Relaxed surfaces of CuSi2P3 (Cc)

Miller indices refer to the conventional cell with roughly a = 6.4 Å, b = 11.1 Å, c = 6.4 Å, beta = 109.5°. A slab's termination, or an adsorbate's site, needn't be the most stable one. Unless it was free, the lattice is the bulk crystal's, which may come from another functional.

A (010) slab with H added as an adsorbate (Cu4HP12Si8, net moment 0.5 μB), relaxed in r2SCAN with the first 16 atoms held:
25
Lattice="6.3829 0 0 -2.0863 6.0391 0 0 0 23.4299" pbc="T T F"
P 3.165 2.278 5.771
P -1.019 5.325 5.768
Cu 5.122 3.184 6.35
Si 2.91 0.23 6.467
Si -1.971 5.971 7.641
Si 2.292 2.906 7.702
P 2.284 5.188 7.668
P 0.102 2.213 7.778
Cu 3.234 0.016 9.403
P -0.952 5.225 9.53
P 3.206 2.252 9.635
Si 5.314 2.94 9.591
P 2.163 5.272 11.295
Si 4.271 5.959 11.339
P 0.091 2.206 11.4
Cu 2.191 3.036 11.527
P -0.955 5.225 13.173
P 3.243 2.23 13.306
Si -0.957 2.914 13.322
Si 1.248 5.96 13.251
Cu 6.204 0.189 14.674
Si 2.108 3.057 15.1
P -0.037 2.364 15.243
P 2.103 5.306 15.183
H 2.753 2.595 16.355

A (010) slab with H added as an adsorbate (Cu4HP12Si8, net moment 0.2 μB), relaxed in r2SCAN with the first 16 atoms held:
25
Lattice="6.3829 0 0 -2.0863 6.0391 0 0 0 23.4299" pbc="T T F"
P 3.165 2.278 5.771
P -1.019 5.325 5.768
Cu 5.122 3.184 6.35
Si 2.91 0.23 6.467
Si -1.971 5.971 7.641
Si 2.292 2.906 7.702
P 2.284 5.188 7.668
P 0.102 2.213 7.778
Cu 3.234 0.016 9.403
P -0.952 5.225 9.53
P 3.206 2.252 9.635
Si 5.314 2.94 9.591
P 2.163 5.272 11.295
Si 4.271 5.959 11.339
P 0.091 2.206 11.4
Cu 2.191 3.036 11.527
Si 1.209 6.008 13.141
P 3.381 2.193 13.238
P -0.941 5.246 13.178
Si -0.861 2.962 13.326
Si 1.731 3.189 14.262
Cu 6.284 0.244 14.679
P 2.292 5.223 14.974
P -0.01 2.363 15.289
H 1.278 5.453 15.939
